Relaxed crystal structures

LuV2O6 (P-1), relaxed in r2SCAN+U:
{"group": "P-1", "cell": {"a": 5.083, "b": 6.585, "c": 7.246, "alpha": 74.67, "beta": 69.52, "gamma": 69.78}, "sites": [["Lu", "2i", 0.0266, 0.0337, 0.2197], ["V", "2i", 0.2475, 0.3572, 0.3546], ["V", "2i", 0.2824, 0.3794, 0.8333], ["O", "2i", 0.1415, 0.3836, 0.1238], ["O", "2i", 0.1774, 0.4487, 0.5865], ["O", "2i", 0.1881, 0.1198, 0.897], ["O", "2i", 0.1987, 0.1054, 0.4491], ["O", "2i", 0.3477, 0.7061, 0.2244], ["O", "2i", 0.381, 0.6922, 0.7439]]}
